Computed properties of PdTa2Te5Se (Cm)

This crystal was modelled from PtTa2Se6 (C2/m; itself a constructed crystal) by replacing 83.3% of the Se by Te in an ordered pattern, then replacing Pt by Pd.

Method
The geometry is from r2SCAN+rVV10 (our DFT code, 500 eV cutoff) under symmetry constraints. Single-point runs followed with the hybrid HSE06 (our DFT code). Values from rVV10 (our DFT code) follow a separate relaxation.

Computing times, on virtual CPUs of a shared AMD EPYC server
Method | k-points | One run
r2SCAN+rVV10 (our DFT code) | 9×9×9 | 3.1 min on 4 CPUs
r2SCAN+rVV10 (VASP) | 9×9×9 | not given
rVV10 (our DFT code) | 9×9×9 | 3.5 min on 2 CPUs
OFR2 (VASP) | 9×9×9 | not given
r2SCAN (our DFT code) | 9×9×9 | 3.1 min on 2 CPUs
HSE06 (our DFT code) | 9×9×9 | 3.4 min on 16 CPUs
One run is the wall time to compute the 9-atom cell from scratch, at fixed geometry with those k-points, plus any analysis of its bands, orbitals and charges, which differs between methods.

HSE06 tends to make a metal's bands too wide and its moments too large, so a GGA is often nearer to measurement. The density of states is a broadened average over interpolated bands, and can be 20% or more from the value at the Fermi level itself.

Properties
Method | Formation energy (eV/atom) | Volume per atom (Å³) | Density of states at E_F (states/eV per atom)
r2SCAN+rVV10 | −0.447 | 26.85 | 0.21
HSE06 | n/a | n/a | 0.14
rVV10 | −0.315 | 27.77 | 0.24

It has no band gap in r2SCAN+rVV10, and the states at the Fermi level are mainly Ta d and Te p. It has none in HSE06 either.

Structure
The crystal is monoclinic (Cm). Its primitive cell in fractional coordinates:
a, b, c = 3.561, 7.06, 10.222 Å; α, β, γ = 78.5°, 100.03°, 104.61°
Te 0.9939 0.2208 0.767
Te 0.0022 0.7626 0.2419
Te 0.7783 0.6859 0.8707
Te 0.2113 0.2994 0.1233
Te 0.3479 0.2352 0.4606
Se 0.6777 0.8174 0.5379
Ta 0.6766 0.0602 0.293
Ta 0.317 0.9303 0.7037
Pd 0.9951 0.9883 0.0019